Relaxed structures: Pmmn Cu3Sn(100) on F-43m AlP(110)

4 cells of Cu3Sn(100) on 5 of AlP(110), with [010] along [001]; the film is strained by +1.5% and +0.1% in the plane and −0.6% along its normal. The learned potential PET-MAD placed the film on the substrate, for up to three pairs of terminations. DFT then relaxed up to 6 Å on each side of the interface, with the rest of the substrate held and the rest of the film rigid, and the same atoms of each slab alone.

The interface (50 Al, 72 Cu, 50 P and 24 Sn atoms), relaxed in r2SCAN+rVV10:
196
Lattice="0 5.4636 0 -19.3167 0 0 0 0 44.8" pbc="T T F"
P -15.458 1.223 7.198
P -11.595 1.223 7.198
P -7.732 1.223 7.198
P -3.868 1.223 7.198
P -0.005 1.223 7.198
Al -17.389 2.326 7.806
Al -13.526 2.326 7.806
Al -9.663 2.326 7.806
Al -5.799 2.326 7.806
Al -1.936 2.326 7.806
Al -15.454 0.003 9.221
Al -11.591 0.003 9.221
Al -7.728 0.003 9.221
Al -3.864 0.003 9.221
Al -0.001 0.003 9.221
P -17.387 4.099 9.315
P -13.524 4.099 9.315
P -9.66 4.099 9.315
P -5.797 4.099 9.315
P -1.934 4.099 9.315
P -15.453 1.342 11.214
P -11.59 1.342 11.214
P -7.727 1.342 11.214
P -3.863 1.342 11.214
P 0 1.342 11.214
Al -17.384 2.717 11.253
Al -13.52 2.717 11.253
Al -9.657 2.717 11.253
Al -5.794 2.717 11.253
Al -1.93 2.717 11.253
Al -15.453 0 13.16
Al -11.59 0 13.16
Al -7.727 0 13.16
Al -3.863 0 13.16
Al 0 0 13.16
P -17.385 4.098 13.16
P -13.522 4.098 13.16
P -9.658 4.098 13.16
P -5.795 4.098 13.16
P -1.932 4.098 13.16
P -15.453 1.366 15.092
P -11.59 1.366 15.092
P -7.727 1.366 15.092
P -3.863 1.366 15.092
P 0 1.366 15.092
Al -17.385 2.732 15.092
Al -13.522 2.732 15.092
Al -9.658 2.732 15.092
Al -5.795 2.732 15.092
Al -1.932 2.732 15.092
Al -15.453 0 17.024
Al -11.59 0 17.024
Al -7.727 0 17.024
Al -3.863 0 17.024
Al 0 0 17.024
P -17.385 4.098 17.024
P -13.522 4.098 17.024
P -9.658 4.098 17.024
P -5.795 4.098 17.024
P -1.932 4.098 17.024
P -15.453 1.366 18.955
P -11.59 1.366 18.955
P -7.727 1.366 18.955
P -3.863 1.366 18.955
P 0 1.366 18.955
Al -17.385 2.732 18.955
Al -13.522 2.732 18.955
Al -9.658 2.732 18.955
Al -5.795 2.732 18.955
Al -1.932 2.732 18.955
Al -7.73 0.011 20.887
Al -0.008 0.001 20.883
P -17.399 4.101 20.883
P -13.516 4.116 20.852
P -9.643 4.099 20.902
P -5.795 4.102 20.906
P -1.929 4.081 20.929
Al -15.46 5.449 20.865
Al -11.574 5.453 20.86
Al -3.85 5.459 20.885
P -15.453 1.392 22.739
P -11.572 1.416 22.725
Al -13.527 2.715 22.743
P -19.302 1.372 22.813
P -7.759 1.387 22.823
P -3.845 1.39 22.808
Al -17.368 2.727 22.809
Al -5.805 2.711 22.829
Al -1.898 2.741 22.905
Al -9.68 2.776 22.867
Al -11.702 0.065 24.605
P -13.53 4.116 24.591
Al -3.892 5.394 24.635
Al -15.389 0.069 24.668
P -17.237 4.059 24.738
Al -19.184 5.416 24.678
Al -7.786 5.384 24.657
P -5.838 4.047 24.777
P -9.804 4.081 24.885
P -1.88 4.088 24.905
Cu -15.971 3.051 26.542
Sn -13.037 1.561 26.675
Cu -5.82 0.037 26.796
Sn -18.105 1.429 26.813
Cu -10.515 2.792 26.756
Cu -1.214 2.822 26.781
Cu -5.845 2.899 26.787
Cu -1.123 0.091 26.902
Cu -10.589 0.208 26.866
Sn -8.164 1.474 26.875
Sn -3.535 1.468 26.864
Cu -18.3 4.106 26.884
Cu -3.52 4.148 26.922
Cu -13.703 4.164 26.863
Cu -8.436 4.167 26.926
Cu -15.454 0.666 27.013
Sn -11.655 4.192 28.815
Cu -13.971 0.123 28.943
Cu -11.414 1.492 28.942
Cu -6.484 1.48 28.939
Cu -14.131 2.737 28.869
Cu -18.885 2.803 28.947
Sn -16.375 4.308 28.884
Cu -18.851 0.065 28.991
Cu -9.189 0.079 28.973
Cu -4.344 0.057 28.985
Cu -1.771 1.463 28.951
Cu -16.422 1.599 29.033
Cu -9.212 2.817 28.994
Cu -4.36 2.844 28.969
Sn -6.762 4.218 29.016
Sn -1.915 4.19 29.088
Cu -10.712 0.114 31.047
Cu -13.326 4.198 31.012
Cu -15.505 0.142 31.068
Cu -1.017 0.145 31.112
Cu -5.868 0.16 31.098
Sn -17.942 1.472 31.145
Sn -13.124 1.48 31.098
Sn -8.308 1.468 31.107
Sn -3.452 1.473 31.116
Cu -10.739 2.833 31.056
Cu -5.868 2.781 31.097
Cu -1.002 2.779 31.115
Cu -15.516 2.869 31.069
Cu -18.165 4.196 31.052
Cu -8.541 4.193 31.08
Cu -3.732 4.197 31.096
Cu -18.879 0.08 33.221
Cu -14.05 0.08 33.221
Cu -9.221 0.08 33.221
Cu -4.391 0.08 33.221
Cu -16.211 1.474 33.236
Cu -11.382 1.474 33.236
Cu -6.552 1.474 33.236
Cu -1.723 1.474 33.236
Cu -18.877 2.866 33.222
Cu -14.047 2.866 33.222
Cu -9.218 2.866 33.222
Cu -4.389 2.866 33.222
Sn -16.451 4.205 33.18
Sn -11.622 4.205 33.18
Sn -6.793 4.205 33.18
Sn -1.963 4.205 33.18
Cu -15.569 0.053 35.333
Cu -10.74 0.053 35.333
Cu -5.911 0.053 35.333
Cu -1.081 0.053 35.333
Sn -17.977 1.475 35.335
Sn -13.148 1.475 35.335
Sn -8.319 1.475 35.335
Sn -3.49 1.475 35.335
Cu -15.567 2.894 35.334
Cu -10.738 2.894 35.334
Cu -5.909 2.894 35.334
Cu -1.08 2.894 35.334
Cu -18.094 4.208 35.314
Cu -13.265 4.208 35.314
Cu -8.435 4.208 35.314
Cu -3.606 4.208 35.314
Cu -18.875 0.044 37.371
Cu -14.046 0.044 37.371
Cu -9.217 0.044 37.371
Cu -4.387 0.044 37.371
Cu -16.215 1.475 37.37
Cu -11.386 1.475 37.37
Cu -6.556 1.475 37.37
Cu -1.727 1.475 37.37
Cu -18.873 2.906 37.373
Cu -14.044 2.906 37.373
Cu -9.214 2.906 37.373
Cu -4.385 2.906 37.373
Sn -16.449 4.207 37.692
Sn -11.62 4.207 37.692
Sn -6.791 4.207 37.692
Sn -1.961 4.207 37.692

The strained slab of Pmmn Cu3Sn(100) alone (72 Cu and 24 Sn atoms), relaxed in r2SCAN+rVV10:
96
Lattice="0 5.4636 0 -19.3167 0 0 0 0 25.6" pbc="T T F"
Sn -17.939 1.503 7.263
Sn -13.113 1.502 7.261
Sn -8.285 1.502 7.263
Sn -3.452 1.503 7.263
Cu -15.51 0.195 7.562
Cu -10.687 0.196 7.561
Cu -5.853 0.199 7.562
Cu -1.022 0.197 7.562
Cu -15.51 2.809 7.562
Cu -10.687 2.809 7.561
Cu -5.853 2.807 7.562
Cu -1.022 2.808 7.563
Cu -18.195 4.234 7.574
Cu -13.362 4.234 7.572
Cu -8.544 4.234 7.574
Cu -3.71 4.235 7.573
Cu -18.828 0.197 9.612
Cu -13.998 0.196 9.611
Cu -9.172 0.197 9.611
Cu -4.342 0.197 9.612
Cu -16.311 1.503 9.63
Cu -11.487 1.503 9.629
Cu -6.655 1.503 9.63
Cu -1.826 1.503 9.63
Cu -18.827 2.808 9.612
Cu -13.997 2.808 9.611
Cu -9.171 2.807 9.611
Cu -4.34 2.809 9.611
Sn -16.427 4.234 9.589
Sn -11.597 4.234 9.591
Sn -6.771 4.235 9.587
Sn -1.94 4.235 9.589
Cu -15.519 0.168 11.722
Cu -10.691 0.169 11.722
Cu -5.863 0.168 11.721
Cu -1.033 0.169 11.722
Cu -15.519 2.836 11.722
Cu -10.691 2.836 11.722
Cu -5.862 2.837 11.721
Cu -1.032 2.835 11.722
Cu -18.2 4.234 11.705
Cu -13.369 4.233 11.706
Cu -8.54 4.234 11.705
Cu -3.712 4.234 11.705
Sn -17.941 1.502 11.786
Sn -13.112 1.502 11.787
Sn -8.283 1.502 11.786
Sn -3.455 1.502 11.786
Sn -16.448 4.234 13.824
Sn -11.619 4.234 13.824
Sn -6.79 4.234 13.824
Sn -1.961 4.234 13.824
Cu -18.876 0.109 13.866
Cu -14.047 0.109 13.866
Cu -9.218 0.109 13.866
Cu -4.389 0.109 13.866
Cu -16.208 1.502 13.881
Cu -11.379 1.502 13.881
Cu -6.55 1.502 13.881
Cu -1.721 1.502 13.881
Cu -18.874 2.895 13.867
Cu -14.045 2.895 13.867
Cu -9.216 2.895 13.867
Cu -4.386 2.895 13.867
Cu -15.566 0.082 15.978
Cu -10.737 0.082 15.978
Cu -5.908 0.082 15.978
Cu -1.079 0.082 15.978
Sn -17.975 1.504 15.979
Sn -13.146 1.504 15.979
Sn -8.316 1.504 15.979
Sn -3.487 1.504 15.979
Cu -15.565 2.923 15.979
Cu -10.735 2.923 15.979
Cu -5.906 2.923 15.979
Cu -1.077 2.923 15.979
Cu -18.091 4.237 15.959
Cu -13.262 4.237 15.959
Cu -8.433 4.237 15.959
Cu -3.604 4.237 15.959
Cu -18.872 0.073 18.016
Cu -14.043 0.073 18.016
Cu -9.214 0.073 18.016
Cu -4.385 0.073 18.016
Cu -16.212 1.504 18.015
Cu -11.383 1.504 18.015
Cu -6.554 1.504 18.015
Cu -1.725 1.504 18.015
Cu -18.87 2.935 18.017
Cu -14.041 2.935 18.017
Cu -9.212 2.935 18.017
Cu -4.383 2.935 18.017
Sn -16.446 4.236 18.336
Sn -11.617 4.236 18.336
Sn -6.788 4.236 18.336
Sn -1.959 4.236 18.336
